Relaxed structures: F-43m GaP(110) on I-42d ZnSiAs2(110)

2 cells of GaP(110) on 1 of ZnSiAs2(110), with [1-1-2] along [1-11]; the film is strained by +2.9% and +0.3% in the plane and −0.5% along its normal. The learned potential PET-MAD placed the film on the substrate, for up to three pairs of terminations. DFT then relaxed up to 6 Å on each side of the interface, with the rest of the substrate held and the rest of the film rigid, and the same atoms of each slab alone.

The strained slab of F-43m GaP(110) alone (20 Ga and 20 P atoms), relaxed in r2SCAN+rVV10:
40
Lattice="6.734 0 0 -2.0907 6.4012 0 0 0 30.72" pbc="T T F"
P 5.791 0.672 6.578
P 1.38 3.872 6.578
Ga -0.68 2.923 7.161
Ga 1.641 6.125 7.161
Ga 2.383 3.15 8.607
Ga -2.03 6.35 8.606
P 2.302 0.765 8.677
P 4.625 3.964 8.677
P 5.688 0.749 10.568
Ga -0.976 3.141 10.602
P 1.276 3.95 10.569
Ga 1.346 6.343 10.601
P 2.301 0.761 12.491
Ga 2.378 3.148 12.491
P 4.623 3.962 12.491
Ga -2.035 6.348 12.491
P 5.668 0.761 14.403
Ga -0.989 3.148 14.403
P 1.256 3.962 14.403
Ga 1.332 6.348 14.403
P 2.301 0.761 16.315
Ga 2.378 3.148 16.315
P 4.623 3.962 16.315
Ga -2.035 6.348 16.315
P 5.668 0.761 18.227
Ga -0.989 3.148 18.227
P 1.256 3.962 18.227
Ga 1.332 6.348 18.227
P 2.32 0.748 20.15
Ga 2.389 3.141 20.117
P 4.641 3.949 20.15
Ga -2.023 6.341 20.117
P 5.667 0.762 22.041
P 1.255 3.963 22.041
Ga -0.987 3.148 22.112
Ga 1.334 6.348 22.112
Ga 2.684 2.921 23.558
Ga -1.728 6.122 23.558
P 2.426 0.668 24.142
P 4.747 3.868 24.142
